Relaxed surfaces of Cu2AlGaTe4 (I-4)

Miller indices refer to the conventional cell with roughly a = 6.0 Å, c = 12.0 Å. A slab's termination, or an adsorbate's site, needn't be the most stable one. Unless it was free, the lattice is the bulk crystal's, which may come from another functional.

A (110) slab (6 Al, 12 Cu, 6 Ga and 24 Te atoms), relaxed in r2SCAN:
48
Lattice="8.5378 0 0 0 12.0103 0 0 0 27.1536" pbc="T T F"
Te 2.361 10.444 6.801
Te 6.567 10.493 7.228
Cu 4.34 11.546 7.823
Al 0.373 11.062 8.226
Te 0.03 1.618 9.027
Te 4.021 7.522 9.118
Cu 1.999 9.251 9.112
Te 8.481 7.576 9.233
Te 4.406 1.546 9.331
Ga 6.161 8.907 9.3
Ga 2.148 2.662 10.041
Cu 6.546 2.676 10.052
Cu 8.501 0.149 11.235
Cu 4.27 6.312 11.31
Te 2.116 10.664 11.348
Al 8.531 6.217 11.439
Al 4.373 0.032 11.528
Te 2.206 4.73 11.544
Te 6.345 4.72 11.468
Te 6.492 10.519 11.464
Te 8.531 1.592 13.444
Cu 2.097 3.093 13.533
Te 4.307 7.631 13.517
Ga 2.132 9.163 13.537
Te 4.231 1.626 13.636
Ga 6.406 3.158 13.617
Cu 6.441 9.098 13.621
Te 0.007 7.597 13.71
Al 4.164 6.037 15.626
Te 6.331 10.735 15.61
Al 0.007 0.212 15.715
Te 2.046 4.514 15.69
Te 2.192 10.725 15.685
Cu 4.268 0.307 15.844
Te 6.422 4.659 15.806
Cu 0.037 6.154 15.918
Cu 1.992 8.682 17.102
Ga 6.39 8.667 17.112
Te 4.132 7.551 17.823
Te 0.056 1.571 17.92
Ga 2.377 2.901 17.853
Te 4.516 1.517 18.035
Cu 6.539 3.246 18.041
Te 8.507 7.623 18.127
Al 8.165 5.057 18.928
Cu 4.198 5.541 19.33
Te 1.971 4.488 19.926
Te 6.177 4.439 20.353
